Relaxed structures: Im-3m Na(111) on P-3m1 Ti2O(0001)

1 cell of Na(111) on 4 of Ti2O(0001), with [01-1] along [11-20]; the film is strained by −0.3% and −0.3% in the plane and +0.5% along its normal. The learned potential PET-MAD placed the film on the substrate, for up to three pairs of terminations. DFT then relaxed up to 6 Å on each side of the interface, with the rest of the substrate held and the rest of the film rigid, and the same atoms of each slab alone.

The interface (10 Na, 12 O and 24 Ti atoms), relaxed in r2SCAN+rVV10:
46
Lattice="5.8963 0 0 -2.9481 5.1063 0 0 0 38.4" pbc="T T F"
Ti 0 1.705 7.035
Ti 2.948 1.705 7.035
Ti -1.474 4.258 7.035
Ti 1.474 4.258 7.035
Ti 1.472 0.853 9.257
Ti 4.42 0.853 9.257
Ti -0.002 3.407 9.257
Ti 2.946 3.407 9.257
O -0.003 0.004 10.529
O 2.946 0.004 10.529
O -1.477 2.557 10.529
O 1.471 2.557 10.529
Ti -0.003 1.703 11.831
Ti 2.945 1.703 11.831
Ti -1.477 4.256 11.831
Ti 1.471 4.256 11.831
Ti 1.474 0.851 14.054
Ti 4.422 0.851 14.054
Ti 0 3.404 14.054
Ti 2.948 3.404 14.054
O -1.474 2.553 15.329
O 1.474 2.553 15.326
O -2.947 5.105 15.329
O 0 5.105 15.329
Ti 0.003 1.704 16.624
Ti 2.945 1.703 16.622
Ti -1.474 4.254 16.637
Ti 1.474 4.251 16.624
Ti 4.421 0.85 18.842
Ti 1.474 0.86 18.924
Ti 0.009 3.398 18.931
Ti 2.939 3.398 18.924
O 2.952 0.008 19.968
O 5.886 0.005 19.965
O 4.417 2.544 19.968
O 1.473 2.553 19.956
Na -1.481 4.258 21.511
Na 4.442 0.839 21.672
Na 1.545 2.512 22.274
Na -0.958 3.965 24.612
Na 4.959 0.551 25.283
Na 2.004 2.26 26.672
Na -0.944 3.963 27.927
Na 4.952 0.56 29.223
Na 2.002 2.264 30.214
Na -0.94 3.972 31.416

The slab of P-3m1 Ti2O(0001) alone (12 O and 24 Ti atoms), relaxed in r2SCAN+rVV10:
36
Lattice="5.8963 0 0 -2.9481 5.1063 0 0 0 25.92" pbc="T T F"
Ti 0 1.705 6.552
Ti 2.948 1.705 6.552
Ti -1.474 4.258 6.552
Ti 1.474 4.258 6.552
Ti 1.472 0.853 8.774
Ti 4.42 0.853 8.774
Ti -0.002 3.407 8.774
Ti 2.946 3.407 8.774
O -0.003 0.004 10.046
O 2.946 0.004 10.046
O -1.477 2.557 10.046
O 1.471 2.557 10.046
Ti -0.003 1.703 11.348
Ti 2.945 1.703 11.348
Ti -1.477 4.256 11.348
Ti 1.471 4.256 11.348
Ti 1.474 0.851 13.571
Ti 4.422 0.851 13.571
Ti 0 3.404 13.571
Ti 2.948 3.404 13.571
O 0 0 14.83
O 2.948 0 14.83
O 1.474 2.553 14.83
O 4.422 2.553 14.83
Ti -0.001 1.702 16.096
Ti 2.948 1.702 16.096
Ti -1.475 4.255 16.096
Ti 1.474 4.255 16.096
Ti 1.475 0.849 18.482
Ti 4.423 0.849 18.482
Ti 0.001 3.402 18.482
Ti 2.949 3.402 18.482
O -1.469 2.549 19.338
O 1.479 2.549 19.338
O -2.943 5.102 19.338
O 0.005 5.102 19.338

The strained slab of Im-3m Na(111) alone (10 Na atoms), relaxed in r2SCAN+rVV10:
10
Lattice="5.8963 0 0 -2.9481 5.1063 0 0 0 24" pbc="T T F"
Na -0.965 3.95 6.702
Na 4.926 0.549 7.97
Na 1.983 2.26 8.894
Na -0.95 3.967 10.224
Na 4.948 0.56 11.517
Na 2.02 2.265 12.554
Na -0.928 3.968 13.809
Na 4.968 0.565 15.104
Na 2.018 2.269 16.096
Na -0.924 3.977 17.298

The interface (10 Na, 12 O and 24 Ti atoms), relaxed in r2SCAN+rVV10:
46
Lattice="5.8963 0 0 -2.9481 5.1063 0 0 0 38.4" pbc="T T F"
O -0.001 0.003 6.598
O 2.947 0.003 6.598
O -1.475 2.556 6.598
O 1.473 2.556 6.598
Ti -0.001 1.705 7.485
Ti 2.947 1.705 7.485
Ti -1.475 4.258 7.485
Ti 1.473 4.258 7.485
Ti 1.474 0.85 9.833
Ti 4.423 0.85 9.833
Ti 0 3.403 9.833
Ti 2.949 3.403 9.833
O 0 0 11.096
O 2.948 0 11.096
O -1.474 2.553 11.096
O 1.474 2.553 11.096
Ti 0 1.702 12.393
Ti 2.948 1.702 12.393
Ti -1.474 4.255 12.393
Ti 1.474 4.255 12.393
Ti 1.47 0.851 14.617
Ti 4.418 0.852 14.617
Ti -0.003 3.404 14.617
Ti 2.944 3.405 14.617
O 2.95 0.002 15.916
O 4.419 2.547 15.915
O 1.47 2.554 15.916
O -2.945 5.102 15.915
Ti -0.004 1.691 17.22
Ti 2.935 1.706 17.227
Ti -1.46 4.243 17.22
Ti 1.48 4.26 17.223
Ti 1.444 0.819 19.409
Ti 4.378 0.878 19.423
Ti 0.048 3.373 19.412
Ti 2.958 3.436 19.416
Na 2.093 2.136 22.221
Na 5.195 0.347 22.406
Na -0.812 3.841 22.411
Na 3.554 1.561 25.146
Na 0.627 3.247 25.877
Na -2.331 4.952 27.202
Na 3.566 1.548 28.457
Na 0.617 3.252 29.753
Na -2.333 4.956 30.744
Na 3.569 1.557 31.946
